Relaxed structures: InP/In0.75Ga0.25As0.4375P0.5625 on In0.75Ga0.25As0.4375P0.5625(001)

Each layer is strained to the substrate's lattice, and an alloy is one quasirandom cell.

A superlattice of the two layers (As11Ga6In42P37), relaxed in r2SCAN:
96
Lattice="8.2901 0 0 0 8.2901 0 0 0 35.3127" pbc="T T T"
In 0.007 4.152 0.742
In 4.141 4.178 0.73
In 4.151 8.253 0.718
In 8.286 8.28 0.729
P 2.078 4.16 2.216
P 6.215 4.159 2.208
P 2.077 8.273 2.198
P 6.215 8.274 2.207
In 2.08 2.068 3.67
In 6.212 2.072 3.67
In 2.073 6.222 3.699
In 6.218 6.217 3.698
P 0.001 2.07 5.146
P 4.146 2.07 5.159
P 0 6.219 5.171
P 4.146 6.219 5.172
In 0 0.005 6.638
In 4.146 0.003 6.643
In 0 4.139 6.635
In 4.145 4.142 6.639
P 2.072 0.001 8.116
P 6.219 0.001 8.118
P 2.072 4.145 8.114
P 6.219 4.145 8.115
In 2.072 2.073 9.589
In 6.218 2.073 9.591
In 2.072 6.217 9.592
In 6.219 6.218 9.595
P 0.001 2.073 11.064
P 4.144 2.073 11.063
P 0.002 6.218 11.074
P 4.144 6.218 11.074
In 0.004 0.006 12.544
In 4.141 0.007 12.545
In 0 4.14 12.544
In 4.145 4.139 12.543
P 2.072 0.016 14.03
P 6.218 0.015 14.013
P 2.073 4.132 14.02
P 6.217 4.133 14.02
In 2.064 2.08 15.528
In 6.225 2.07 15.515
In 2.072 6.214 15.474
In 6.216 6.223 15.465
P 4.147 6.223 16.944
P 8.286 6.216 16.932
P 4.15 2.072 17.001
P 8.284 2.08 17.018
In 4.177 4.171 18.442
In 0 8.254 18.443
In 8.254 4.188 18.461
In 4.145 8.269 18.455
As 2.077 4.218 19.993
P 6.209 4.239 19.964
As 2.06 8.214 20.044
As 6.229 8.208 20.031
In 6.239 2.15 21.426
Ga 6.186 6.146 21.375
Ga 2.101 6.192 21.428
In 2.039 2.094 21.522
P 4.161 6.19 22.676
As 8.271 6.108 22.776
P 4.178 2.083 22.881
P 8.243 2.191 22.993
In 4.216 8.226 24.217
In 4.163 4.194 24.27
Ga 8.262 4.164 24.326
In 8.219 8.273 24.283
P 1.985 4.156 25.625
As 2.094 0.003 25.719
P 6.293 4.248 25.717
P 6.194 8.184 25.81
In 6.198 2.094 27.148
Ga 6.195 6.192 27.118
In 2.096 2.152 27.195
In 2.098 6.151 27.178
P 4.268 6.175 28.527
As 8.175 6.196 28.571
P 4.165 2.108 28.673
As 8.276 2.093 28.734
In 4.178 8.241 30.042
In 4.223 4.192 30.134
In 8.273 8.225 30.189
In 8.22 4.211 30.251
As 2.111 4.249 31.687
As 2.124 8.18 31.673
As 6.177 8.198 31.726
P 6.182 4.24 31.758
In 2.087 2.068 33.148
Ga 2.148 6.215 33.138
Ga 6.145 6.178 33.126
In 6.202 2.108 33.16
As 0 6.213 34.428
P 4.15 6.209 34.476
P 0.003 2.073 34.6
P 4.141 2.075 34.631
